Relaxed structures from a DFT study of these cases:
- a 2-atom Mo cluster on bare NiAl(110)
- a single Mo adatom on bare NiAl(110)
- a 3-atom Mo cluster on bare NiAl(110)
- a 4-atom Mo cluster on bare NiAl(110)
- a 5-atom Mo cluster on bare NiAl(110)
- a 6-atom Mo cluster on bare NiAl(110)

They can include metastable forms and reference structures, such as a clean host or a free molecule. Learned potentials proposed many of the starting structures, and made any amorphous part.

A slab (Al32Mo4Ni32), relaxed in r2SCAN+rVV10 with the first 32 atoms held:
68
Lattice="11.4299 0 0 -5.7149 8.0822 0 0 0 24.6" pbc="T T F"
Al 1.429 0 2
Al 4.286 0 2
Al 7.144 0 2
Al 10.001 0 2
Ni 0 2.021 2
Ni 2.858 2.021 2
Ni 5.715 2.021 2
Ni 8.572 2.021 2
Al -1.429 4.041 2
Al 1.429 4.041 2
Al 4.286 4.041 2
Al 7.144 4.041 2
Ni -2.858 6.062 2
Ni 0 6.062 2
Ni 2.858 6.062 2
Ni 5.715 6.062 2
Ni 0 0 4.021
Ni 2.858 0 4.021
Ni 5.715 0 4.021
Ni 8.572 0 4.021
Al -1.429 2.021 4.021
Al 1.429 2.021 4.021
Al 4.286 2.021 4.021
Al 7.144 2.021 4.021
Ni -2.858 4.041 4.021
Ni 0 4.041 4.021
Ni 2.858 4.041 4.021
Ni 5.715 4.041 4.021
Al -4.286 6.062 4.021
Al -1.429 6.062 4.021
Al 1.429 6.062 4.021
Al 4.286 6.062 4.021
Al 4.333 0 5.97
Al 7.097 0.001 5.97
Ni 0 1.992 6.036
Ni 2.887 2.021 6.023
Ni 5.715 2.046 6.02
Ni 8.543 2.021 6.023
Al -1.416 4.021 6.047
Al 1.417 4.021 6.047
Al 4.298 4.062 6.047
Al 7.131 4.062 6.047
Ni 0 6.036 6.02
Ni -2.828 6.061 6.023
Ni 2.828 6.062 6.023
Ni 5.715 6.09 6.036
Al 1.444 0 6.067
Al 9.986 0 6.067
Ni 3.075 0.001 7.922
Ni 5.715 0.001 7.931
Ni 8.355 0 7.921
Ni -2.857 4.041 7.939
Ni 2.857 4.042 7.94
Ni 0.001 3.98 8.025
Ni 5.714 4.103 8.026
Ni 0 0 8.069
Al 1.5 2.016 8.101
Al 9.93 2.016 8.101
Al -4.215 6.066 8.102
Al 4.215 6.067 8.101
Al 4.326 2.058 8.152
Al 7.104 2.058 8.151
Al -1.389 6.025 8.151
Al 1.389 6.025 8.151
Mo 1.828 0.001 10.001
Mo 3.886 8.081 10.001
Mo 0 1.444 10.243
Mo 5.714 6.638 10.243

A slab (Al32Mo4Ni32), relaxed in r2SCAN+rVV10 with the first 32 atoms held:
68
Lattice="11.4299 0 0 -5.7149 8.0822 0 0 0 24.6" pbc="T T F"
Al 1.429 0 2
Al 4.286 0 2
Al 7.144 0 2
Al 10.001 0 2
Ni 0 2.021 2
Ni 2.858 2.021 2
Ni 5.715 2.021 2
Ni 8.572 2.021 2
Al -1.429 4.041 2
Al 1.429 4.041 2
Al 4.286 4.041 2
Al 7.144 4.041 2
Ni -2.858 6.062 2
Ni 0 6.062 2
Ni 2.858 6.062 2
Ni 5.715 6.062 2
Ni 0 0 4.021
Ni 2.858 0 4.021
Ni 5.715 0 4.021
Ni 8.572 0 4.021
Al -1.429 2.021 4.021
Al 1.429 2.021 4.021
Al 4.286 2.021 4.021
Al 7.144 2.021 4.021
Ni -2.858 4.041 4.021
Ni 0 4.041 4.021
Ni 2.858 4.041 4.021
Ni 5.715 4.041 4.021
Al -4.286 6.062 4.021
Al -1.429 6.062 4.021
Al 1.429 6.062 4.021
Al 4.286 6.062 4.021
Ni 2.905 2.015 6.021
Ni 5.714 2.003 6.019
Ni 8.524 2.014 6.019
Ni 0.002 2.058 6.042
Al -1.467 4.041 6.036
Al 1.468 4.042 6.032
Al 4.315 4.042 6.016
Al 7.114 4.041 6.015
Ni -0.001 6.025 6.042
Ni -2.906 6.067 6.021
Ni 2.906 6.069 6.018
Ni 5.715 6.079 6.019
Al 1.413 0.021 6.051
Al 10.02 0.022 6.051
Al -1.413 8.061 6.051
Al 1.41 8.061 6.051
Ni 2.858 -0.001 7.945
Ni 8.574 0.001 7.944
Ni 0.01 4.042 8.005
Ni 2.993 4.045 8.009
Ni 5.713 4.041 7.951
Ni 8.429 4.038 8.01
Ni 0 0.122 8.063
Al 1.572 2.038 8.061
Al 9.863 2.04 8.056
Al -1.571 6.041 8.058
Al 1.569 6.047 8.058
Ni -0.001 7.961 8.063
Al 4.339 1.975 8.16
Al 7.087 1.974 8.159
Al 4.342 6.108 8.158
Al 7.09 6.108 8.161
Mo 0.001 2.173 10.094
Mo -1.437 4.039 10.075
Mo 1.435 4.046 10.083
Mo -0.003 5.913 10.092

A slab (Al32Mo4Ni32, net moment 0.6 μB), relaxed in r2SCAN+rVV10 with the first 32 atoms held:
68
Lattice="11.4299 0 0 -5.7149 8.0822 0 0 0 24.6" pbc="T T F"
Al 1.429 0 2
Al 4.286 0 2
Al 7.144 0 2
Al 10.001 0 2
Ni 0 2.021 2
Ni 2.858 2.021 2
Ni 5.715 2.021 2
Ni 8.572 2.021 2
Al -1.429 4.041 2
Al 1.429 4.041 2
Al 4.286 4.041 2
Al 7.144 4.041 2
Ni -2.858 6.062 2
Ni 0 6.062 2
Ni 2.858 6.062 2
Ni 5.715 6.062 2
Ni 0 0 4.021
Ni 2.858 0 4.021
Ni 5.715 0 4.021
Ni 8.572 0 4.021
Al -1.429 2.021 4.021
Al 1.429 2.021 4.021
Al 4.286 2.021 4.021
Al 7.144 2.021 4.021
Ni -2.858 4.041 4.021
Ni 0 4.041 4.021
Ni 2.858 4.041 4.021
Ni 5.715 4.041 4.021
Al -4.286 6.062 4.021
Al -1.429 6.062 4.021
Al 1.429 6.062 4.021
Al 4.286 6.062 4.021
Ni 0 2.006 6.016
Ni 2.848 2.013 6.017
Ni 5.715 2.027 6.036
Ni 8.582 2.013 6.017
Al -1.422 4.04 6.038
Al 1.422 4.04 6.037
Al 4.268 4.041 6.02
Al 7.162 4.042 6.02
Ni -2.856 6.061 6.021
Ni 0 6.075 6.038
Ni 2.856 6.061 6.021
Ni 5.715 6.051 6.03
Al -1.449 8.08 6.018
Al 1.449 8.08 6.017
Al -4.284 8.07 6.058
Al 4.284 8.07 6.058
Ni -2.845 4.041 7.947
Ni 0 4.012 7.948
Ni 2.845 4.041 7.947
Ni 5.715 4.074 7.919
Ni 0.001 7.982 7.908
Ni -2.819 8.048 8.027
Ni 2.818 8.048 8.026
Ni 5.714 8.072 7.956
Al 1.426 2.001 8.131
Al 4.241 2.041 8.079
Al 7.189 2.041 8.078
Al 10.003 2.001 8.131
Al -1.436 6.006 8.165
Al 1.437 6.006 8.163
Al -4.279 6.06 8.162
Al 4.279 6.059 8.162
Mo 4.619 0.347 10.13
Mo 6.814 0.351 10.132
Mo 5.717 2.984 10.157
Mo 5.716 1.833 11.932

A slab (Al32Mo4Ni32), relaxed in RPBE with the first 32 atoms held:
68
Lattice="11.4299 0 0 -5.7149 8.0822 0 0 0 24.6" pbc="T T F"
Al 1.429 0 2
Al 4.286 0 2
Al 7.144 0 2
Al 10.001 0 2
Ni 0 2.021 2
Ni 2.858 2.021 2
Ni 5.715 2.021 2
Ni 8.572 2.021 2
Al -1.429 4.041 2
Al 1.429 4.041 2
Al 4.286 4.041 2
Al 7.144 4.041 2
Ni -2.858 6.062 2
Ni 0 6.062 2
Ni 2.858 6.062 2
Ni 5.715 6.062 2
Ni 0 0 4.021
Ni 2.858 0 4.021
Ni 5.715 0 4.021
Ni 8.572 0 4.021
Al -1.429 2.021 4.021
Al 1.429 2.021 4.021
Al 4.286 2.021 4.021
Al 7.144 2.021 4.021
Ni -2.858 4.041 4.021
Ni 0 4.041 4.021
Ni 2.858 4.041 4.021
Ni 5.715 4.041 4.021
Al -4.286 6.062 4.021
Al -1.429 6.062 4.021
Al 1.429 6.062 4.021
Al 4.286 6.062 4.021
Al 4.329 0 6.043
Al 7.101 0 6.043
Al 1.439 0 6.145
Al 9.991 0 6.144
Ni 0 1.994 6.107
Ni 2.883 2.022 6.092
Ni 5.715 2.047 6.084
Ni 8.547 2.022 6.092
Al -1.416 4.021 6.129
Al 1.417 4.021 6.129
Al 4.299 4.062 6.129
Al 7.131 4.062 6.129
Ni 0 6.036 6.084
Ni -2.832 6.061 6.092
Ni 2.832 6.061 6.092
Ni 5.715 6.089 6.107
Ni 3.071 0.001 8.058
Ni 5.715 0 8.072
Ni 8.359 0 8.058
Ni -2.857 4.041 8.091
Ni 2.858 4.042 8.091
Ni 0 0 8.235
Ni 0 3.976 8.191
Ni 5.715 4.107 8.191
Al 1.502 2.008 8.258
Al 9.928 2.008 8.258
Al 4.33 2.06 8.305
Al 7.1 2.06 8.305
Al -1.385 6.023 8.305
Al 1.385 6.023 8.306
Al -4.213 6.075 8.258
Al 4.213 6.075 8.258
Mo 1.848 0 10.212
Mo 9.58 0 10.212
Mo 0 1.453 10.453
Mo 5.714 6.629 10.453

A slab (Al32Mo4Ni32), relaxed in RPBE with the first 32 atoms held:
68
Lattice="11.4299 0 0 -5.7149 8.0822 0 0 0 24.6" pbc="T T F"
Al 1.429 0 2
Al 4.286 0 2
Al 7.144 0 2
Al 10.001 0 2
Ni 0 2.021 2
Ni 2.858 2.021 2
Ni 5.715 2.021 2
Ni 8.572 2.021 2
Al -1.429 4.041 2
Al 1.429 4.041 2
Al 4.286 4.041 2
Al 7.144 4.041 2
Ni -2.858 6.062 2
Ni 0 6.062 2
Ni 2.858 6.062 2
Ni 5.715 6.062 2
Ni 0 0 4.021
Ni 2.858 0 4.021
Ni 5.715 0 4.021
Ni 8.572 0 4.021
Al -1.429 2.021 4.021
Al 1.429 2.021 4.021
Al 4.286 2.021 4.021
Al 7.144 2.021 4.021
Ni -2.858 4.041 4.021
Ni 0 4.041 4.021
Ni 2.858 4.041 4.021
Ni 5.715 4.041 4.021
Al -4.286 6.062 4.021
Al -1.429 6.062 4.021
Al 1.429 6.062 4.021
Al 4.286 6.062 4.021
Ni 0 2.011 6.076
Ni 2.845 2.016 6.085
Ni 5.715 2.022 6.122
Ni 8.585 2.016 6.085
Al -1.421 4.046 6.114
Al 1.421 4.046 6.114
Al 4.271 4.037 6.099
Al 7.159 4.037 6.099
Ni 5.715 6.046 6.097
Ni -2.859 6.059 6.089
Ni 0 6.08 6.119
Ni 2.859 6.059 6.089
Al -4.288 8.07 6.133
Al -1.452 8.081 6.096
Al 1.452 8.081 6.096
Al 4.288 8.07 6.133
Ni 0 8.012 8.042
Ni -2.841 4.042 8.097
Ni 0 4.021 8.095
Ni 2.841 4.042 8.097
Ni 5.715 4.059 8.076
Ni 5.715 8.07 8.108
Al 4.239 2.034 8.243
Al 7.191 2.034 8.243
Ni -2.849 8.048 8.18
Ni 2.849 8.048 8.18
Al 1.422 2.005 8.28
Al 10.008 2.005 8.28
Al -1.434 6.022 8.332
Al 1.434 6.022 8.332
Al 4.283 6.053 8.316
Al 7.147 6.053 8.316
Mo 4.607 0.321 10.327
Mo 6.823 0.321 10.327
Mo 5.715 2.947 10.395
Mo 5.716 1.81 12.181

A slab (Al32Mo5Ni32, net moment 0.2 μB), relaxed in r2SCAN+rVV10 with the first 32 atoms held:
69
Lattice="11.4299 0 0 -5.7149 8.0822 0 0 0 24.6" pbc="T T F"
Al 1.429 0 2
Al 4.286 0 2
Al 7.144 0 2
Al 10.001 0 2
Ni 0 2.021 2
Ni 2.858 2.021 2
Ni 5.715 2.021 2
Ni 8.572 2.021 2
Al -1.429 4.041 2
Al 1.429 4.041 2
Al 4.286 4.041 2
Al 7.144 4.041 2
Ni -2.858 6.062 2
Ni 0 6.062 2
Ni 2.858 6.062 2
Ni 5.715 6.062 2
Ni 0 0 4.021
Ni 2.858 0 4.021
Ni 5.715 0 4.021
Ni 8.572 0 4.021
Al -1.429 2.021 4.021
Al 1.429 2.021 4.021
Al 4.286 2.021 4.021
Al 7.144 2.021 4.021
Ni -2.858 4.041 4.021
Ni 0 4.041 4.021
Ni 2.858 4.041 4.021
Ni 5.715 4.041 4.021
Al -4.286 6.062 4.021
Al -1.429 6.062 4.021
Al 1.429 6.062 4.021
Al 4.286 6.062 4.021
Al 1.427 0.008 6.006
Ni 2.87 2.022 6.049
Ni 5.698 2.018 6.03
Al 1.474 4.048 5.99
Al 7.121 4.043 6.034
Al 4.289 4.055 6.039
Ni -2.857 6.043 6.037
Ni 0.012 6.053 6.039
Ni 2.862 6.09 6.031
Ni 5.69 6.083 6.017
Al -1.412 8.072 6.01
Al 7.132 0.012 6.078
Al 9.985 0.029 6.053
Ni 0.015 2.034 6.055
Ni 8.566 2.047 6.054
Al -1.434 4.034 6.064
Ni 2.891 0.118 7.912
Ni 0.144 4.072 7.927
Ni 2.873 4.086 7.949
Ni 0.036 0.032 7.975
Ni 8.565 0.032 8.007
Ni 5.674 4.055 7.979
Al 7.075 6.085 8.034
Ni 5.614 -0.001 8.056
Al 7.09 1.994 8.11
Ni 8.453 4.068 8.058
Al -1.435 6.023 8.078
Al -1.383 2.006 8.167
Al 1.452 2.077 8.191
Al 4.282 2.078 8.187
Al 1.444 6.109 8.157
Al 4.281 6.097 8.152
Mo -1.11 4.026 10.029
Mo -4.137 7.912 10.043
Mo -1.946 7.585 10.197
Mo 8.576 2.733 10.274
Mo -3.063 5.452 10.26

A slab (Al32Mo5Ni32, net moment 0.3 μB), relaxed in r2SCAN+rVV10 with the first 32 atoms held:
69
Lattice="11.4299 0 0 -5.7149 8.0822 0 0 0 24.6" pbc="T T F"
Al 1.429 0 2
Al 4.286 0 2
Al 7.144 0 2
Al 10.001 0 2
Ni 0 2.021 2
Ni 2.858 2.021 2
Ni 5.715 2.021 2
Ni 8.572 2.021 2
Al -1.429 4.041 2
Al 1.429 4.041 2
Al 4.286 4.041 2
Al 7.144 4.041 2
Ni -2.858 6.062 2
Ni 0 6.062 2
Ni 2.858 6.062 2
Ni 5.715 6.062 2
Ni 0 0 4.021
Ni 2.858 0 4.021
Ni 5.715 0 4.021
Ni 8.572 0 4.021
Al -1.429 2.021 4.021
Al 1.429 2.021 4.021
Al 4.286 2.021 4.021
Al 7.144 2.021 4.021
Ni -2.858 4.041 4.021
Ni 0 4.041 4.021
Ni 2.858 4.041 4.021
Ni 5.715 4.041 4.021
Al -4.286 6.062 4.021
Al -1.429 6.062 4.021
Al 1.429 6.062 4.021
Al 4.286 6.062 4.021
Al 1.446 0.009 6.046
Al 4.289 0.015 6.003
Al 7.131 0.004 6.034
Ni 0.009 2.003 6.048
Ni 8.558 2.008 6.048
Al -1.431 4.015 6.016
Al 1.425 4.022 6.048
Ni -2.824 6.058 6.006
Ni -0.035 6.056 6.005
Ni 2.83 6.058 6.004
Ni 5.741 6.066 6.008
Al 4.282 8.081 6.044
Ni 2.862 2.03 6.066
Ni 5.716 2.029 6.067
Al 4.289 4.039 6.076
Al 7.146 4.027 6.05
Ni -0.06 3.999 7.948
Ni 2.94 0.039 8.001
Ni 5.666 0.038 7.989
Ni -2.801 4.005 7.952
Al -4.151 6.023 8.016
Al 1.297 6.01 8.008
Al 4.282 6.044 7.98
Al 9.993 1.996 8.131
Ni 2.812 4.094 8.055
Ni 5.763 4.101 8.062
Ni -5.689 8.067 8.06
Ni 2.797 8.068 8.06
Al 1.427 2.043 8.191
Al 4.293 2.093 8.181
Al 7.144 2.051 8.207
Al -1.425 6.062 8.176
Mo -4.159 7.813 10.064
Mo 1.297 7.773 10.069
Mo 4.266 7.919 10.133
Mo 2.726 6.109 10.199
Mo 5.836 6.137 10.197

A slab (Al32Mo5Ni32, net moment 0.8 μB), relaxed in r2SCAN+rVV10 with the first 32 atoms held:
69
Lattice="11.4299 0 0 -5.7149 8.0822 0 0 0 24.6" pbc="T T F"
Al 1.429 0 2
Al 4.286 0 2
Al 7.144 0 2
Al 10.001 0 2
Ni 0 2.021 2
Ni 2.858 2.021 2
Ni 5.715 2.021 2
Ni 8.572 2.021 2
Al -1.429 4.041 2
Al 1.429 4.041 2
Al 4.286 4.041 2
Al 7.144 4.041 2
Ni -2.858 6.062 2
Ni 0 6.062 2
Ni 2.858 6.062 2
Ni 5.715 6.062 2
Ni 0 0 4.021
Ni 2.858 0 4.021
Ni 5.715 0 4.021
Ni 8.572 0 4.021
Al -1.429 2.021 4.021
Al 1.429 2.021 4.021
Al 4.286 2.021 4.021
Al 7.144 2.021 4.021
Ni -2.858 4.041 4.021
Ni 0 4.041 4.021
Ni 2.858 4.041 4.021
Ni 5.715 4.041 4.021
Al -4.286 6.062 4.021
Al -1.429 6.062 4.021
Al 1.429 6.062 4.021
Al 4.286 6.062 4.021
Al 4.294 0 6.04
Ni -0.036 2.013 6.005
Ni 2.839 2.017 6.004
Ni 5.741 2.032 5.99
Ni 8.604 2.02 6.004
Al 1.425 4.047 6.048
Al -1.428 4.056 6.018
Al 7.151 4.064 6.042
Ni -2.859 6.077 6.045
Ni 0.009 6.064 6.039
Al 1.437 8.075 6.027
Al 4.276 8.061 6.03
Al 4.284 4.048 6.073
Ni 2.851 6.05 6.062
Ni 5.715 6.055 6.067
Al -4.296 8.071 6.058
Ni -2.804 4.079 7.949
Al 4.316 2.038 7.965
Al 1.299 2.051 8.001
Al 7.253 2.07 7.985
Ni -0.059 4.063 7.952
Ni 0.061 8.021 8.035
Ni 2.848 8.043 8.009
Ni 5.644 8.049 8.019
Ni 2.811 3.974 8.058
Ni 5.768 4.006 8.05
Al -1.419 6.066 8.146
Ni -2.836 8.079 8.089
Al 9.986 2.008 8.177
Al 1.435 6.01 8.199
Al 4.274 6.003 8.172
Al 7.148 6.05 8.186
Mo 1.377 0.32 10.071
Mo 4.383 0.273 10.12
Mo 7.171 0.471 10.103
Mo 2.745 2.031 10.179
Mo 5.858 2.19 10.21

A slab (Al32Mo5Ni32), relaxed in r2SCAN+rVV10 with the first 32 atoms held:
69
Lattice="11.4299 0 0 -5.7149 8.0822 0 0 0 24.6" pbc="T T F"
Al 1.429 0 2
Al 4.286 0 2
Al 7.144 0 2
Al 10.001 0 2
Ni 0 2.021 2
Ni 2.858 2.021 2
Ni 5.715 2.021 2
Ni 8.572 2.021 2
Al -1.429 4.041 2
Al 1.429 4.041 2
Al 4.286 4.041 2
Al 7.144 4.041 2
Ni -2.858 6.062 2
Ni 0 6.062 2
Ni 2.858 6.062 2
Ni 5.715 6.062 2
Ni 0 0 4.021
Ni 2.858 0 4.021
Ni 5.715 0 4.021
Ni 8.572 0 4.021
Al -1.429 2.021 4.021
Al 1.429 2.021 4.021
Al 4.286 2.021 4.021
Al 7.144 2.021 4.021
Ni -2.858 4.041 4.021
Ni 0 4.041 4.021
Ni 2.858 4.041 4.021
Ni 5.715 4.041 4.021
Al -4.286 6.062 4.021
Al -1.429 6.062 4.021
Al 1.429 6.062 4.021
Al 4.286 6.062 4.021
Ni 0.048 2.019 6.009
Ni 2.856 2.003 6.028
Ni 5.668 2.019 6.006
Al 1.465 4.042 5.997
Al 4.249 4.04 5.994
Ni -2.857 6.036 6.042
Ni 0.032 6.057 6.027
Ni 2.859 6.076 6.02
Ni 5.681 6.054 6.032
Al 7.153 0.014 6.055
Al 9.996 0.015 6.052
Ni 8.573 2.039 6.058
Al -1.417 4.039 6.067
Al 7.133 4.04 6.068
Al -4.276 8.058 6.05
Al -1.443 8.059 6.053
Al -1.271 2.031 8.048
Al 6.992 2.031 8.043
Ni 5.525 4.048 7.966
Ni 0.186 4.053 7.97
Ni 2.859 4.05 7.954
Ni -2.86 8.012 8.031
Ni -5.703 8.076 7.956
Ni -0.013 8.075 7.96
Ni 8.577 0.091 8.058
Al -1.339 6.041 8.078
Al 7.049 6.043 8.088
Al 1.476 1.988 8.17
Al 4.233 1.987 8.168
Ni 8.573 3.982 8.182
Al 1.478 6.109 8.165
Al 4.244 6.11 8.171
Mo 8.57 2.039 10.093
Mo -1.098 3.962 10.065
Mo 6.801 3.958 10.058
Mo -2.85 5.712 10.196
Mo 8.547 3.741 11.721

A slab (Al32Mo5Ni32, net moment 0.6 μB), relaxed in r2SCAN+rVV10 with the first 32 atoms held:
69
Lattice="11.4299 0 0 -5.7149 8.0822 0 0 0 24.6" pbc="T T F"
Al 1.429 0 2
Al 4.286 0 2
Al 7.144 0 2
Al 10.001 0 2
Ni 0 2.021 2
Ni 2.858 2.021 2
Ni 5.715 2.021 2
Ni 8.572 2.021 2
Al -1.429 4.041 2
Al 1.429 4.041 2
Al 4.286 4.041 2
Al 7.144 4.041 2
Ni -2.858 6.062 2
Ni 0 6.062 2
Ni 2.858 6.062 2
Ni 5.715 6.062 2
Ni 0 0 4.021
Ni 2.858 0 4.021
Ni 5.715 0 4.021
Ni 8.572 0 4.021
Al -1.429 2.021 4.021
Al 1.429 2.021 4.021
Al 4.286 2.021 4.021
Al 7.144 2.021 4.021
Ni -2.858 4.041 4.021
Ni 0 4.041 4.021
Ni 2.858 4.041 4.021
Ni 5.715 4.041 4.021
Al -4.286 6.062 4.021
Al -1.429 6.062 4.021
Al 1.429 6.062 4.021
Al 4.286 6.062 4.021
Al 4.254 0.037 6.03
Al 7.163 0.014 6.029
Ni -0.011 2.013 6.03
Ni 8.572 2.002 6.028
Ni 2.856 2.06 6.05
Al -1.46 4.039 5.989
Al 1.418 4.044 6.011
Al 7.188 4.043 5.987
Ni 2.888 6.044 6.003
Ni -0.08 6.087 5.979
Ni 5.753 6.058 6.036
Al 1.449 0.018 6.05
Ni 5.719 2.033 6.056
Al 4.292 4.046 6.105
Ni -2.829 6.085 6.069
Al 4.276 8.072 6.078
Ni 5.683 0.089 7.916
Ni -2.834 4.035 7.939
Ni -0.103 3.953 7.876
Al 1.364 6.106 7.851
Ni 0.051 0.01 7.959
Ni 2.879 0.039 8.016
Ni 5.928 4.042 7.957
Al 9.974 1.965 8.143
Ni 2.697 4.127 8.095
Al 4.37 6.092 8.078
Ni 2.817 8.032 8.121
Al 1.407 2.012 8.164
Al 7.181 2.008 8.188
Al 4.285 2.069 8.173
Al -4.227 6.091 8.156
Al -1.398 6.062 8.3
Mo 4.577 4.102 9.996
Mo 0.626 4.85 10.047
Mo 0.419 7.138 10.079
Mo 2.767 5.847 10.151
Mo 2.765 2.98 10.372

A slab (Al32Mo5Ni32), relaxed in r2SCAN+rVV10 with the first 32 atoms held:
69
Lattice="11.4299 0 0 -5.7149 8.0822 0 0 0 24.6" pbc="T T F"
Al 1.429 0 2
Al 4.286 0 2
Al 7.144 0 2
Al 10.001 0 2
Ni 0 2.021 2
Ni 2.858 2.021 2
Ni 5.715 2.021 2
Ni 8.572 2.021 2
Al -1.429 4.041 2
Al 1.429 4.041 2
Al 4.286 4.041 2
Al 7.144 4.041 2
Ni -2.858 6.062 2
Ni 0 6.062 2
Ni 2.858 6.062 2
Ni 5.715 6.062 2
Ni 0 0 4.021
Ni 2.858 0 4.021
Ni 5.715 0 4.021
Ni 8.572 0 4.021
Al -1.429 2.021 4.021
Al 1.429 2.021 4.021
Al 4.286 2.021 4.021
Al 7.144 2.021 4.021
Ni -2.858 4.041 4.021
Ni 0 4.041 4.021
Ni 2.858 4.041 4.021
Ni 5.715 4.041 4.021
Al -4.286 6.062 4.021
Al -1.429 6.062 4.021
Al 1.429 6.062 4.021
Al 4.286 6.062 4.021
Al 1.435 0.016 6.048
Al 4.279 0.019 6.049
Ni -0.038 2.024 6.008
Ni 2.858 2.036 6.037
Ni 5.751 2.028 6.015
Ni 8.572 2.006 6.018
Al -1.461 4.041 6
Al 7.182 4.041 5.994
Ni 2.857 6.046 6.037
Ni -2.857 6.077 6.018
Ni -0.038 6.058 6.008
Ni 5.752 6.055 6.015
Al 1.435 8.067 6.048
Al 4.279 8.064 6.049
Al 1.424 4.041 6.066
Al 4.288 4.041 6.071
Ni 0.001 0 7.951
Ni 5.715 0.001 7.951
Ni 2.856 0.073 8.028
Al 1.31 2.03 8.046
Ni -2.855 4.041 7.95
Ni -0.167 4.041 7.968
Ni 5.894 4.041 7.954
Al 1.31 6.053 8.046
Ni 2.856 8.009 8.028
Al 4.399 2.029 8.066
Al 4.399 6.053 8.064
Al 7.188 1.984 8.159
Al 9.958 1.984 8.156
Ni 2.853 4.041 8.202
Al -4.241 6.099 8.159
Al -1.472 6.098 8.156
Mo 4.648 4.043 10.046
Mo 1.107 4.043 10.067
Mo 2.836 2.22 10.16
Mo 2.836 5.867 10.157
Mo 2.962 4.043 11.732

A slab (Al32Mo5Ni32, net moment 1.1 μB), relaxed in r2SCAN+rVV10 with the first 32 atoms held:
69
Lattice="11.4299 0 0 -5.7149 8.0822 0 0 0 24.6" pbc="T T F"
Al 1.429 0 2
Al 4.286 0 2
Al 7.144 0 2
Al 10.001 0 2
Ni 0 2.021 2
Ni 2.858 2.021 2
Ni 5.715 2.021 2
Ni 8.572 2.021 2
Al -1.429 4.041 2
Al 1.429 4.041 2
Al 4.286 4.041 2
Al 7.144 4.041 2
Ni -2.858 6.062 2
Ni 0 6.062 2
Ni 2.858 6.062 2
Ni 5.715 6.062 2
Ni 0 0 4.021
Ni 2.858 0 4.021
Ni 5.715 0 4.021
Ni 8.572 0 4.021
Al -1.429 2.021 4.021
Al 1.429 2.021 4.021
Al 4.286 2.021 4.021
Al 7.144 2.021 4.021
Ni -2.858 4.041 4.021
Ni 0 4.041 4.021
Ni 2.858 4.041 4.021
Ni 5.715 4.041 4.021
Al -4.286 6.062 4.021
Al -1.429 6.062 4.021
Al 1.429 6.062 4.021
Al 4.286 6.062 4.021
Ni -0.014 6.036 5.931
Ni 2.922 6.037 5.944
Al 4.268 0.03 5.988
Ni 2.832 2.034 6.048
Ni 5.736 1.988 6.038
Ni 8.568 2.005 6.04
Al 4.317 4.017 6.019
Al 7.131 4.026 6.027
Ni -2.904 6.052 5.983
Al 1.423 0 6.05
Ni 0.009 2.029 6.082
Al -1.409 4.004 6.052
Al 1.402 4.064 6.099
Ni 5.731 6.05 6.058
Al 1.437 8.031 6.092
Al 4.281 8.08 6.067
Al -1.406 6.129 7.818
Ni 1.456 6.082 7.849
Ni 8.546 3.958 7.946
Ni 2.892 0.033 7.993
Ni 5.607 0.107 8.009
Ni 2.917 3.962 7.951
Ni 5.727 4.073 7.967
Ni 5.72 8 7.968
Ni 8.56 -0.001 8.078
Al 4.191 6.045 8.129
Al 1.453 1.921 8.248
Al 9.979 1.916 8.217
Al 7.133 2.021 8.171
Al 4.292 2.061 8.181
Al -4.206 6.064 8.235
Mo 0.055 4.13 8.639
Al 1.208 7.502 9.84
Mo -2.021 4.932 10.044
Mo 1.899 4.856 9.984
Mo -1.547 7.284 10.095
Mo 0.034 5.528 11.143

A slab (Al32Mo5Ni32), relaxed in RPBE with the first 32 atoms held:
69
Lattice="11.4299 0 0 -5.7149 8.0822 0 0 0 24.6" pbc="T T F"
Al 1.429 0 2
Al 4.286 0 2
Al 7.144 0 2
Al 10.001 0 2
Ni 0 2.021 2
Ni 2.858 2.021 2
Ni 5.715 2.021 2
Ni 8.572 2.021 2
Al -1.429 4.041 2
Al 1.429 4.041 2
Al 4.286 4.041 2
Al 7.144 4.041 2
Ni -2.858 6.062 2
Ni 0 6.062 2
Ni 2.858 6.062 2
Ni 5.715 6.062 2
Ni 0 0 4.021
Ni 2.858 0 4.021
Ni 5.715 0 4.021
Ni 8.572 0 4.021
Al -1.429 2.021 4.021
Al 1.429 2.021 4.021
Al 4.286 2.021 4.021
Al 7.144 2.021 4.021
Ni -2.858 4.041 4.021
Ni 0 4.041 4.021
Ni 2.858 4.041 4.021
Ni 5.715 4.041 4.021
Al -4.286 6.062 4.021
Al -1.429 6.062 4.021
Al 1.429 6.062 4.021
Al 4.286 6.062 4.021
Al 1.445 0.018 6.131
Al 4.256 0.038 6.106
Al 7.165 0.01 6.111
Ni -0.011 2.013 6.1
Ni 5.721 2.03 6.133
Ni 8.573 2.003 6.093
Ni 2.853 2.059 6.128
Al -1.458 4.039 6.054
Al 1.42 4.045 6.089
Al 7.185 4.044 6.059
Ni 2.881 6.044 6.072
Ni -2.83 6.085 6.136
Ni -0.073 6.087 6.053
Ni 5.749 6.06 6.105
Al 4.293 4.045 6.178
Al 4.273 8.07 6.165
Ni -0.11 3.955 8.003
Al 1.361 6.099 8.003
Ni 0.048 0.008 8.115
Ni 5.678 0.089 8.057
Ni -2.825 4.038 8.077
Ni 5.926 4.038 8.089
Ni 2.881 0.037 8.168
Al 4.371 6.075 8.227
Al 1.408 2.014 8.335
Al 7.188 2.007 8.347
Al 9.97 1.961 8.294
Al 4.284 2.078 8.34
Ni 2.709 4.116 8.259
Al -4.221 6.09 8.306
Ni 2.82 8.03 8.315
Al -1.4 6.066 8.491
Mo 4.607 4.089 10.211
Mo 0.614 4.83 10.239
Mo 2.769 5.838 10.341
Mo 0.422 7.133 10.277
Mo 2.781 2.962 10.598
